Relaxed structures from a DFT study of these cases:
- P on Si's site with added H near the interface of HfO2/SiO2 on Si0.75Ge0.25(001) strained to Si
- P on Si's site near the interface of HfO2/SiO2 on Si0.75Ge0.25(001) strained to Si

They can include metastable forms and reference structures, such as a clean host or a free molecule. Learned potentials proposed many of the starting structures, and made any amorphous part.

A periodic cell (Ge22H5Hf33O130PSi99, charge +1, net moment 1 μB), relaxed in r2SCAN:
290
Lattice="10.8885 0 0 0 10.8885 0 1.0626 -0.3853 38.1647" pbc="T T T"
O 2.86 2.749 0.094
O 8.323 8.126 0.145
Si 4.064 3.849 0.216
Si 9.489 9.261 0.196
Si 1.604 1.739 0.32
Si 2.01 7.046 0.284
Si 4.081 9.38 0.273
Si 7.216 6.97 0.397
Si 7.516 1.794 0.478
Si 9.156 3.564 0.479
Ge 2.835 0.045 1.534
Si 0.256 8.126 1.494
Si 8.529 0.043 1.627
Si 5.692 2.762 1.608
Si 3.088 5.493 1.625
Ge 5.598 8.17 1.623
Ge 8.313 5.378 1.729
Ge 0.078 2.744 1.759
Si 4.305 1.358 2.93
Ge 1.575 4.201 2.98
Si 9.82 6.777 2.954
Si 1.531 9.508 2.963
Ge 7.033 9.604 2.956
Si 6.931 4.079 3.133
Si 4.349 6.789 3.098
Si 9.778 1.282 3.167
Ge 2.94 2.722 4.344
Ge 8.412 8.15 4.336
Si 5.623 0.021 4.364
Si 8.362 2.7 4.422
Si 0.222 5.494 4.418
Si 2.921 8.175 4.353
Si 5.664 5.462 4.508
Si 0.267 10.83 4.462
Si 6.986 1.351 5.739
Si 1.572 6.842 5.749
Si 4.3 9.508 5.748
Si 1.599 1.353 5.794
Si 4.266 4.091 5.768
Si 9.767 4.081 5.763
Si 7.057 6.821 5.817
Si 9.748 9.508 5.767
Si 2.974 -0.003 7.127
Ge 8.36 -0.011 7.128
Ge 5.62 2.703 7.123
Ge 2.913 5.464 7.146
Si 8.452 5.468 7.14
Si 0.225 2.718 7.163
Ge 11.073 8.136 7.166
Si 5.666 8.172 7.173
Si 4.305 1.318 8.53
Si 9.74 1.351 8.519
Ge 7.041 4.106 8.482
Si 4.313 6.787 8.547
Ge 1.577 9.554 8.534
Si 1.561 4.102 8.552
Si 9.734 6.79 8.602
Si 7.022 9.523 8.565
Si 2.943 2.691 9.838
Si 5.684 0.013 9.93
Si 11.033 -0.015 9.904
Ge 8.365 2.701 9.938
Si 5.703 5.448 9.897
Si 11.105 5.441 9.957
Ge 2.969 8.161 9.952
Si 8.359 8.171 9.953
Si 1.535 1.382 11.136
Si 4.517 3.854 11.138
Si 9.696 4.114 11.279
Si 6.967 6.828 11.303
Si 1.508 6.866 11.329
Si 4.368 9.551 11.286
Si 7.038 1.305 11.391
Si 9.672 9.561 11.358
H 3.763 4.864 12.179
Ge 2.949 0.099 12.495
Ge 11.051 2.672 12.54
P 5.705 2.671 12.711
Ge 8.318 5.468 12.682
Si 11.065 8.216 12.694
Si 8.344 -0.033 12.836
Ge 5.655 8.196 12.767
Si 2.696 5.834 13.011
Si 1.637 9.616 13.902
Si 4.28 1.372 14.024
Ge 1.467 4.093 13.951
Si 9.772 1.345 14.083
Si 6.921 4.096 14.123
Si 9.714 6.86 14.075
Si 4.194 7.049 14.305
Ge 7.013 9.518 14.374
Si 2.653 2.567 15.23
Si 0.553 0.208 15.316
Si 8.633 2.94 15.331
Si 10.813 5.213 15.28
Si 3.264 8.91 15.438
Si 5.089 10.531 15.42
Si 5.758 5.757 15.462
Si 8.22 7.803 15.636
O 1.656 1.36 15.694
O 9.648 4.15 15.802
O 7.072 6.655 15.825
H 0.704 5.817 16.376
O 3.083 3.319 16.59
O 8.11 2.163 16.66
O 11.175 10.311 16.73
H 5.365 0.163 16.788
O 5.081 5.412 16.891
O 2.473 8.75 16.883
O 8.845 8.034 17.131
Si 1.231 9.41 17.728
O 6.457 3.56 18.029
Si 2.579 3.378 18.139
Si 7.829 2.707 18.172
O 1.05 3.969 18.212
O 10.012 5.896 18.184
Si 5.297 4.652 18.304
O 11.176 8.254 18.341
Si 9.753 7.484 18.379
O 9.215 3.445 18.624
O 2.661 1.889 18.728
O 3.809 4.215 18.814
Si 10.485 4.469 18.825
O 1.878 10.282 18.913
O 7.405 1.507 19.135
O 5.941 5.578 19.456
Si 2.041 0.789 19.73
O 8.981 7.745 19.799
O 11.446 1.35 20.091
O 6.66 10.07 20.149
Si 7.519 0.548 20.426
O 10.721 4.696 20.388
O 9.124 0.284 20.576
Si 6.387 5.196 20.977
O 2.928 0.595 21.053
Si 10.368 1.056 21.238
O 7.831 4.53 21.222
Si 9.187 8.001 21.398
Hf 5.991 8.809 21.497
O 5.28 4.163 21.598
O 6.39 6.67 21.67
O 10.37 8.957 21.729
O 7.075 1.207 21.821
O 3.247 5.759 21.823
Hf 9.707 4.469 22.013
O 4.138 8.231 22.027
O 10.001 2.427 22.091
O 9.312 6.585 22.238
O 7.857 8.586 22.231
O 2.852 3.143 22.337
O 1.541 7.697 22.31
Si 3.885 4.37 22.36
O 11.011 0.282 22.507
Si 3.006 7.188 22.529
O 5.372 10.29 22.747
Hf 3.149 1.038 22.975
O 11.29 4.822 23.308
Hf 0.683 9.234 23.286
Hf 7.578 6.649 23.508
O 2.572 9.956 23.451
Hf 6.572 0.851 23.715
O 4.902 1.969 23.76
O 1.577 1.813 23.895
O 3.834 4.61 24.014
O 6.467 5.017 23.975
Hf 10.423 1.536 24.142
O 8.856 4.865 24.11
O 8.397 1.979 24.182
O 3.342 7.215 24.204
O 5.873 7.626 24.194
Hf 1.841 3.829 24.338
Hf 4.425 9.2 24.297
O 11.458 7.824 24.82
Hf 10.427 6.03 24.905
O 10.631 10.591 24.9
O 8.732 7.454 24.956
Hf 5.035 5.928 25.144
O 6.212 10.146 25.059
O 3.708 0.338 25.216
Hf 7.493 3.608 25.176
O 10.993 3.08 25.422
O 1.378 5.479 25.632
O 6.574 1.669 25.722
Hf 4.539 2.2 25.9
O 2.711 3.008 26.059
O 5.582 4.014 26.084
Hf 2.151 7.315 26.172
O 3.711 8.772 26.195
O 6.699 6.265 26.479
O 3.756 6.024 26.668
O 8.595 9.763 26.689
O 9.785 5.987 26.776
Hf 6.808 -0.257 26.928
O 1.448 0.771 27.008
Hf 8.293 7.582 26.953
O 1.273 9.112 27.031
Hf 10.513 10.412 26.954
O 7.991 3.751 27.066
Hf 3.01 10.469 27.07
O 9.917 1.447 27.184
Hf 0.932 2.71 27.319
O 4.686 0.873 27.516
O 6.492 8.798 27.719
Hf 6.504 4.907 28.051
O 1.939 6.896 28.232
O 9.966 7.937 28.187
O 7.264 1.12 28.357
O 10.384 3.904 28.365
Hf 8.871 2.485 28.536
O 2.238 3.78 28.479
O 4.902 3.645 28.597
Hf 3.37 5.464 28.65
O 8.015 6.164 28.71
Hf 9.947 5.843 28.916
O 5.218 6.371 29.007
O 2.761 9.712 29.027
O 10.614 10.326 29.035
Hf 0.827 8.502 29.139
Hf 5.595 1.868 29.364
O 0.92 1.857 29.506
O 7.293 3.46 29.562
Hf 5.764 8.31 29.55
O 5.406 10.463 29.815
O 3.728 1.492 30.057
O 11.064 6.925 30.277
O 9.272 1.87 30.433
Hf 2.355 2.955 30.357
O 2.906 5.098 30.538
O 7.38 8.186 30.529
Hf 10.896 0.479 30.744
Hf 3.605 10.346 30.677
O 9.531 4.654 30.897
O 4.397 8.451 31.047
O 0.913 9.349 31.047
O 5.849 2.489 31.396
Hf 7.924 3.229 31.551
O 1.944 0.843 31.76
O 1.051 3.676 31.808
Si 10.572 4.49 32.112
Si 7.705 8.391 32.097
O 3.497 3.365 32.229
O 7.07 4.914 32.229
Hf 11.157 7.853 32.296
O 9.877 0.08 32.435
O 2.386 7.198 32.419
O 9.165 7.831 32.371
O 7.454 9.94 32.465
Hf 2.508 5.17 32.611
Si 4.828 2.585 32.668
O 7.801 1.694 32.794
O 11.227 5.798 32.783
O 6.493 7.577 32.914
O 3.209 9.822 32.858
O 4.259 1.103 33.047
Si 8.402 0.231 33.075
Si 2.746 0.46 33.145
O 4.718 5.927 33.096
Hf 4.049 7.936 33.114
O 9.753 3.568 33.211
Si 6.367 5.924 33.241
O 5.438 3.305 34.002
O 11.2 8.702 34.093
O 1.922 0.765 34.465
O 2.43 5.166 34.577
O 8.261 0.042 34.7
O 7.179 5.823 34.657
Si 9.974 3.415 34.869
O 3.411 7.583 34.977
O 11.501 2.869 35.216
O 8.787 2.486 35.421
O 9.634 4.893 35.417
O 9.257 7.45 35.405
O 3.485 2.527 35.491
Si 5.112 2.778 35.523
Si 10.758 8.115 35.517
Si 1.952 1.948 35.579
Si 8.486 6.04 35.606
Si 2.434 6.419 35.592
Si 7.801 1.218 35.704
O 6.189 1.545 35.666
O 11.818 6.953 35.894
O 5.452 3.769 36.781
O 10.817 9.192 36.771
O 1.857 1.257 37.047
O 2.848 5.84 37.064
O 7.875 5.961 37.114
O 8.12 0.75 37.213
H 5.8 9.571 37.236
H 10.727 3.627 37.336
O 4.028 7.898 37.972

A periodic cell (Ge22H5Hf33O130PSi99, charge +2), relaxed in r2SCAN:
290
Lattice="10.8885 0 0 0 10.8885 0 1.0626 -0.3853 38.1647" pbc="T T T"
O 2.852 2.761 0.116
Si 4.057 3.86 0.211
O 8.317 8.137 0.167
Si 9.484 9.27 0.189
Si 1.597 1.748 0.314
Si 2.006 7.053 0.274
Si 4.077 9.391 0.264
Si 7.212 6.976 0.39
Si 7.513 1.803 0.467
Si 9.152 3.574 0.471
Ge 2.831 0.055 1.53
Si 0.254 8.134 1.488
Si 8.526 0.055 1.623
Si 5.689 2.773 1.601
Si 3.081 5.505 1.626
Ge 5.591 8.177 1.617
Ge 8.309 5.384 1.727
Ge 0.069 2.751 1.756
Si 4.302 1.369 2.921
Si 9.817 6.786 2.946
Ge 7.026 9.612 2.946
Ge 1.564 4.208 2.974
Si 1.527 9.517 2.957
Si 6.926 4.088 3.128
Si 4.342 6.804 3.097
Si 9.773 1.291 3.165
Ge 2.934 2.731 4.336
Ge 8.409 8.161 4.326
Si 5.618 0.031 4.357
Si 8.355 2.709 4.419
Si 0.21 5.501 4.417
Si 2.916 8.193 4.355
Si 5.66 5.473 4.503
Si 0.264 10.838 4.457
Si 6.981 1.357 5.732
Si 1.566 6.852 5.739
Si 1.593 1.364 5.788
Si 4.259 4.102 5.758
Si 9.753 4.089 5.764
Si 7.052 6.834 5.808
Si 4.294 9.534 5.752
Si 9.743 9.516 5.758
Si 2.963 0.021 7.14
Ge 8.356 -0.002 7.123
Ge 5.608 2.709 7.113
Ge 2.908 5.475 7.137
Si 8.436 5.48 7.143
Si 0.215 2.724 7.157
Ge 11.067 8.143 7.155
Si 5.666 8.189 7.162
Si 4.312 1.339 8.546
Si 9.741 1.35 8.517
Si 1.551 4.114 8.535
Ge 7.037 4.09 8.481
Si 4.313 6.799 8.528
Ge 1.574 9.552 8.527
Si 9.732 6.796 8.594
Si 7.023 9.53 8.559
Si 5.684 0.015 9.932
Si 11.035 -0.019 9.902
Si 2.915 2.716 9.854
Ge 8.37 2.7 9.939
Si 11.094 5.434 9.948
Si 5.71 5.476 9.89
Ge 2.98 8.171 9.944
Si 8.364 8.176 9.945
Si 1.528 1.375 11.146
Si 4.51 3.893 11.134
Si 9.693 4.114 11.284
Si 6.985 6.835 11.307
Si 1.52 6.854 11.3
Si 4.368 9.556 11.289
Si 7.037 1.307 11.388
Si 9.678 9.552 11.355
H 3.881 4.92 12.216
Ge 2.948 0.097 12.501
Ge 11.032 2.657 12.543
P 5.694 2.681 12.745
Ge 8.323 5.466 12.693
Si 11.072 8.202 12.696
Si 8.34 -0.038 12.843
Ge 5.666 8.202 12.759
Si 2.733 5.777 12.976
Ge 1.486 4.06 13.939
Si 1.637 9.607 13.899
Si 4.276 1.347 14.048
Si 9.772 1.323 14.094
Si 6.942 4.092 14.145
Si 9.723 6.852 14.088
Si 4.231 7.026 14.292
Ge 7.022 9.505 14.384
Si 0.553 0.187 15.328
Si 2.661 2.549 15.257
Si 8.654 2.922 15.348
Si 10.842 5.211 15.285
Si 3.252 8.875 15.43
Si 5.087 10.49 15.43
Si 5.774 5.74 15.485
O 1.648 1.348 15.69
Si 8.233 7.796 15.655
O 9.697 4.122 15.78
O 7.082 6.65 15.823
H 0.747 5.794 16.379
O 3.072 3.322 16.6
O 8.122 2.154 16.669
O 11.179 10.284 16.73
H 5.345 0.102 16.807
O 5.072 5.417 16.899
O 2.466 8.715 16.868
O 8.858 8.036 17.137
Si 1.239 9.391 17.739
O 6.455 3.56 17.993
Si 7.824 2.706 18.185
Si 2.574 3.374 18.16
O 1.046 3.966 18.215
O 10.016 5.889 18.159
Si 5.299 4.647 18.316
O 11.186 8.238 18.349
Si 9.759 7.473 18.395
O 9.211 3.448 18.617
O 2.661 1.88 18.728
O 3.811 4.21 18.818
Si 10.482 4.47 18.835
O 1.908 10.274 18.894
O 7.384 1.512 19.142
O 5.955 5.568 19.456
Si 2.049 0.776 19.738
O 8.981 7.73 19.801
O 11.446 1.321 20.081
O 6.654 10.066 20.147
Si 7.513 0.542 20.431
O 10.716 4.712 20.39
O 9.121 0.287 20.555
Si 6.394 5.194 20.987
O 2.935 0.583 21.054
Si 10.364 1.048 21.234
O 7.835 4.521 21.215
Si 9.189 7.998 21.404
Hf 5.988 8.812 21.509
O 5.282 4.163 21.594
O 6.399 6.672 21.667
O 10.379 8.953 21.709
O 7.078 1.199 21.826
O 3.247 5.753 21.819
Hf 9.706 4.465 22.026
O 4.135 8.225 22.003
O 10.005 2.426 22.076
O 9.312 6.584 22.24
O 7.862 8.591 22.232
O 2.859 3.135 22.332
O 1.541 7.692 22.306
Si 3.887 4.366 22.361
O 10.998 0.275 22.506
Si 3.008 7.185 22.523
O 5.363 10.294 22.752
Hf 3.156 1.034 22.984
O 11.293 4.819 23.306
Hf 0.684 9.228 23.283
O 2.57 9.95 23.449
Hf 7.581 6.655 23.515
Hf 6.573 0.849 23.724
O 4.906 1.971 23.765
O 1.577 1.808 23.889
O 3.834 4.609 24.013
O 6.469 5.021 23.971
Hf 10.424 1.531 24.144
O 8.858 4.864 24.106
O 8.399 1.98 24.177
O 3.346 7.217 24.198
O 5.873 7.632 24.185
Hf 1.842 3.825 24.339
Hf 4.421 9.202 24.305
O 11.46 7.821 24.816
Hf 10.429 6.027 24.908
O 10.633 10.589 24.9
O 8.737 7.455 24.957
Hf 5.035 5.929 25.141
O 6.21 10.146 25.063
O 3.706 0.337 25.212
Hf 7.493 3.608 25.176
O 10.994 3.078 25.42
O 1.38 5.476 25.631
O 6.577 1.669 25.724
Hf 4.541 2.202 25.905
O 2.711 3.005 26.058
O 5.582 4.015 26.079
Hf 2.151 7.314 26.173
O 3.71 8.771 26.198
O 6.699 6.266 26.473
O 3.757 6.024 26.666
O 8.594 9.763 26.689
O 9.787 5.985 26.776
Hf 6.807 -0.26 26.934
O 1.446 0.771 27.009
Hf 8.293 7.583 26.955
O 1.271 9.111 27.03
Hf 10.512 10.412 26.954
O 7.991 3.75 27.065
Hf 3.007 10.469 27.072
O 9.915 1.448 27.182
Hf 0.93 2.71 27.319
O 4.685 0.87 27.516
O 6.494 8.793 27.72
Hf 6.503 4.907 28.048
O 1.936 6.892 28.231
O 9.965 7.935 28.188
O 7.263 1.118 28.359
O 10.382 3.902 28.366
Hf 8.869 2.484 28.536
O 2.238 3.777 28.479
O 4.901 3.64 28.589
Hf 3.368 5.462 28.647
O 8.014 6.164 28.708
Hf 9.946 5.843 28.915
O 5.217 6.367 29.006
O 2.758 9.71 29.025
O 10.612 10.325 29.035
Hf 0.826 8.502 29.138
Hf 5.594 1.868 29.362
O 0.917 1.855 29.507
O 7.29 3.46 29.561
Hf 5.764 8.306 29.551
O 5.403 10.458 29.811
O 3.727 1.491 30.06
O 11.061 6.926 30.28
O 9.268 1.87 30.434
Hf 2.352 2.952 30.358
O 2.905 5.098 30.538
O 7.38 8.185 30.532
Hf 10.892 0.479 30.744
Hf 3.603 10.344 30.674
O 9.527 4.654 30.899
O 4.395 8.448 31.048
O 0.913 9.35 31.047
O 5.848 2.488 31.397
Hf 7.922 3.228 31.548
O 1.942 0.845 31.762
O 1.05 3.678 31.808
Si 10.57 4.492 32.111
Si 7.703 8.393 32.099
O 3.495 3.366 32.231
O 7.069 4.914 32.233
Hf 11.154 7.853 32.289
O 9.875 0.08 32.437
O 2.384 7.199 32.421
O 9.163 7.835 32.38
O 7.449 9.942 32.467
Hf 2.506 5.172 32.605
Si 4.826 2.587 32.667
O 7.801 1.699 32.802
O 11.224 5.8 32.785
O 6.49 7.579 32.916
O 3.211 9.824 32.86
Si 8.4 0.233 33.073
Si 2.746 0.462 33.145
O 4.257 1.109 33.059
O 4.714 5.927 33.099
Hf 4.048 7.938 33.109
O 9.753 3.57 33.215
Si 6.364 5.925 33.239
O 5.435 3.309 34.003
O 11.205 8.7 34.094
O 1.922 0.767 34.468
O 2.422 5.166 34.578
O 8.258 0.043 34.702
O 7.176 5.825 34.66
Si 9.972 3.418 34.866
O 3.411 7.586 34.981
O 11.498 2.872 35.226
O 8.789 2.49 35.433
O 9.633 4.894 35.425
O 9.257 7.453 35.416
O 3.483 2.531 35.506
Si 5.109 2.782 35.519
Si 10.76 8.115 35.513
Si 1.948 1.952 35.575
Si 8.484 6.042 35.6
Si 2.433 6.422 35.585
Si 7.799 1.222 35.698
O 6.187 1.553 35.676
O 11.821 6.96 35.912
O 5.445 3.776 36.783
O 10.81 9.198 36.77
O 1.851 1.263 37.05
O 2.85 5.841 37.064
O 7.873 5.965 37.115
O 8.114 0.751 37.214
H 5.8 9.582 37.232
H 10.736 3.651 37.338
O 4.02 7.91 37.976

A periodic cell (Ge22H5Hf33O130PSi99, charge +1, net moment 1 μB), relaxed in r2SCAN:
290
Lattice="10.8885 0 0 0 10.8885 0 1.0626 -0.3853 38.1647" pbc="T T T"
O 2.842 2.777 0.094
O 8.308 8.151 0.14
Si 4.05 3.872 0.215
Si 9.478 9.281 0.192
Si 1.593 1.758 0.318
Si 1.998 7.063 0.283
Si 4.07 9.398 0.264
Si 7.206 6.989 0.392
Si 7.505 1.812 0.476
Si 9.146 3.581 0.473
Ge 2.828 0.065 1.526
Si 0.245 8.146 1.489
Si 8.517 0.063 1.626
Si 5.679 2.784 1.599
Si 3.073 5.516 1.63
Ge 5.586 8.189 1.616
Ge 8.307 5.399 1.719
Ge 0.065 2.762 1.755
Si 4.292 1.382 2.923
Si 9.809 6.798 2.948
Ge 1.556 4.22 2.981
Si 1.521 9.531 2.954
Ge 7.017 9.624 2.952
Si 6.919 4.104 3.119
Si 4.336 6.817 3.098
Si 9.765 1.304 3.165
Ge 2.926 2.742 4.34
Ge 8.399 8.169 4.328
Si 5.609 0.047 4.357
Si 8.345 2.727 4.411
Si 0.201 5.515 4.419
Si 2.911 8.21 4.353
Si 0.259 -0.037 4.453
Si 5.654 5.484 4.497
Si 6.971 1.379 5.729
Si 1.566 6.862 5.735
Si 1.583 1.375 5.79
Si 4.261 4.11 5.757
Si 9.735 4.105 5.765
Si 7.042 6.843 5.809
Si 9.739 9.527 5.752
Si 4.282 9.553 5.755
Si 2.958 0.045 7.149
Ge 8.352 0.019 7.104
Si 0.203 2.739 7.149
Ge 5.604 2.72 7.123
Ge 2.914 5.488 7.128
Ge 11.065 8.154 7.146
Si 8.41 5.482 7.152
Si 5.656 8.203 7.156
Si 9.719 1.374 8.511
Si 1.558 4.116 8.515
Ge 6.992 4.125 8.511
Si 4.311 6.817 8.527
Ge 1.559 9.57 8.524
Si 7.01 9.564 8.536
Si 4.286 1.374 8.565
Si 9.722 6.809 8.577
Si 5.667 0.03 9.922
Si 11.02 0.006 9.888
Ge 8.338 2.715 9.938
Si 2.935 2.781 9.881
Si 5.64 5.467 9.929
Si 11.114 5.456 9.907
Ge 2.957 8.173 9.928
Si 8.359 8.211 9.904
Si 1.533 1.392 11.115
Si 9.74 4.104 11.23
Si 6.969 6.873 11.24
Si 4.29 4.117 11.33
Si 1.569 6.801 11.304
Si 4.362 9.546 11.272
Si 9.681 9.555 11.335
Si 6.991 1.336 11.39
Ge 2.944 0.099 12.47
Ge 11.044 2.651 12.538
Ge 8.477 5.616 12.537
P 5.59 2.68 12.727
Si 2.957 5.521 12.719
Ge 5.664 8.181 12.745
Si 11.118 8.204 12.653
Si 8.313 -0.044 12.822
H 7.524 4.704 13.509
Ge 1.522 4.069 13.892
Si 1.649 9.606 13.865
Si 4.258 1.325 14.041
Si 9.762 1.307 14.055
Si 9.785 6.892 14.069
Si 4.218 6.91 14.185
Ge 7.009 9.481 14.365
Si 6.536 3.627 14.601
Si 2.641 2.534 15.23
Si 10.839 5.179 15.222
Si 0.551 0.179 15.294
Si 8.65 2.849 15.38
Si 3.241 8.78 15.363
Si 5.05 10.429 15.393
Si 5.738 5.701 15.493
Si 8.222 7.751 15.609
O 1.607 1.361 15.705
O 9.649 4.121 15.698
O 7.116 6.553 15.71
H 0.7 5.733 16.363
O 3.073 3.313 16.578
O 11.176 10.263 16.696
H 5.283 0.025 16.782
O 8.296 2.076 16.77
O 2.447 8.661 16.817
O 5.078 5.537 16.968
O 8.818 7.97 17.119
Si 1.242 9.367 17.686
O 6.553 3.62 17.897
Si 2.62 3.35 18.141
Si 7.887 2.726 18.207
O 10.05 5.88 18.18
O 1.102 3.967 18.26
Si 5.352 4.65 18.295
O 11.164 8.247 18.331
Si 9.751 7.46 18.369
O 2.683 1.853 18.713
O 9.26 3.461 18.694
O 3.888 4.141 18.804
Si 10.54 4.48 18.861
O 1.922 10.246 18.854
O 7.35 1.607 19.213
O 5.997 5.524 19.48
Si 2.063 0.741 19.702
O 8.98 7.721 19.791
O 0.576 1.292 20.068
O 6.656 10.097 20.154
Si 7.515 0.573 20.442
O 10.768 4.742 20.42
O 9.123 0.304 20.539
O 2.936 0.56 21.039
Si 6.409 5.176 21.011
Si 10.379 1.044 21.218
O 7.85 4.515 21.267
Si 9.199 7.991 21.387
Hf 6.001 8.816 21.496
O 5.297 4.147 21.623
O 6.401 6.664 21.677
O 10.387 8.946 21.699
O 3.265 5.749 21.824
O 7.103 1.198 21.859
Hf 9.732 4.467 22.025
O 4.151 8.224 22.02
O 10.03 2.423 22.069
O 9.325 6.586 22.244
O 7.87 8.586 22.219
O 2.865 3.13 22.333
O 1.556 7.688 22.304
Si 3.896 4.359 22.368
O 10.999 0.267 22.498
Si 3.021 7.18 22.526
O 5.379 10.287 22.755
Hf 3.162 1.026 22.962
O 11.307 4.819 23.321
Hf 0.69 9.222 23.274
O 2.576 9.948 23.446
Hf 7.591 6.649 23.51
Hf 6.582 0.841 23.738
O 4.91 1.959 23.766
O 1.588 1.799 23.884
O 3.839 4.6 24.021
O 6.48 5.017 23.98
Hf 10.433 1.525 24.132
O 8.87 4.865 24.117
O 8.412 1.981 24.187
O 3.354 7.209 24.201
O 5.883 7.625 24.197
Hf 1.849 3.815 24.345
Hf 4.431 9.194 24.302
O 11.471 7.819 24.814
Hf 10.437 6.028 24.912
O 10.637 10.586 24.898
O 8.741 7.456 24.96
Hf 5.045 5.925 25.146
O 6.217 10.137 25.072
O 3.714 0.328 25.215
Hf 7.506 3.607 25.179
O 11.005 3.065 25.421
O 1.386 5.471 25.642
O 6.585 1.665 25.73
Hf 4.546 2.196 25.899
O 2.718 2.998 26.064
O 5.59 4.009 26.084
Hf 2.159 7.31 26.175
O 3.716 8.765 26.198
O 6.704 6.263 26.481
O 3.765 6.021 26.669
O 8.598 9.764 26.694
O 9.792 5.986 26.78
Hf 6.811 -0.26 26.942
O 1.452 0.766 27.009
Hf 8.297 7.582 26.957
O 1.277 9.108 27.03
Hf 10.518 10.411 26.954
O 7.998 3.751 27.07
Hf 3.014 10.466 27.07
O 9.922 1.445 27.192
Hf 0.935 2.705 27.324
O 4.691 0.87 27.517
O 6.497 8.792 27.724
Hf 6.509 4.907 28.053
O 1.945 6.894 28.234
O 9.97 7.936 28.189
O 7.268 1.119 28.365
O 10.389 3.903 28.367
Hf 8.875 2.485 28.541
O 2.242 3.777 28.481
O 4.906 3.645 28.597
Hf 3.374 5.46 28.652
O 8.019 6.164 28.712
Hf 9.951 5.843 28.919
O 5.222 6.368 29.011
O 2.764 9.711 29.027
O 10.618 10.325 29.036
Hf 0.832 8.502 29.14
Hf 5.597 1.87 29.366
O 0.922 1.855 29.506
O 7.296 3.46 29.564
Hf 5.765 8.307 29.554
O 5.407 10.462 29.814
O 3.73 1.493 30.059
O 11.068 6.926 30.279
O 9.276 1.873 30.437
Hf 2.355 2.954 30.361
O 2.907 5.098 30.54
O 7.382 8.188 30.531
Hf 10.897 0.479 30.746
Hf 3.606 10.347 30.677
O 9.531 4.659 30.895
O 4.396 8.452 31.049
O 0.916 9.351 31.048
O 5.848 2.494 31.398
Hf 7.925 3.233 31.553
O 1.945 0.847 31.76
O 1.049 3.679 31.809
Si 10.571 4.494 32.111
Si 7.706 8.393 32.1
O 3.495 3.367 32.233
O 7.067 4.919 32.227
Hf 11.158 7.856 32.297
O 9.876 0.081 32.437
O 2.386 7.201 32.42
O 9.166 7.833 32.373
O 7.454 9.942 32.468
Hf 2.507 5.173 32.612
Si 4.828 2.59 32.67
O 7.8 1.697 32.793
O 11.227 5.802 32.784
O 6.491 7.581 32.914
O 3.21 9.827 32.858
Si 8.401 0.235 33.076
Si 2.747 0.465 33.146
O 4.26 1.107 33.05
O 4.715 5.93 33.096
Hf 4.048 7.94 33.116
O 9.747 3.575 33.21
Si 6.365 5.927 33.24
O 5.437 3.313 34.002
O 11.2 8.711 34.091
O 1.92 0.771 34.464
O 2.426 5.174 34.579
O 8.255 0.05 34.702
O 7.177 5.826 34.655
Si 9.969 3.424 34.867
O 3.409 7.59 34.978
O 11.496 2.876 35.211
O 8.78 2.496 35.419
O 9.631 4.902 35.416
O 9.255 7.46 35.401
O 3.48 2.536 35.489
Si 5.107 2.79 35.524
Si 10.755 8.126 35.516
Si 1.947 1.957 35.576
Si 8.483 6.049 35.603
Si 2.43 6.428 35.593
Si 7.796 1.228 35.703
O 6.183 1.557 35.669
O 11.815 6.964 35.894
O 5.441 3.786 36.779
O 10.811 9.206 36.766
O 1.848 1.27 37.044
O 2.842 5.851 37.066
O 7.868 5.975 37.11
O 8.115 0.761 37.212
H 5.787 9.585 37.225
H 10.72 3.638 37.329
O 4.014 7.916 37.968
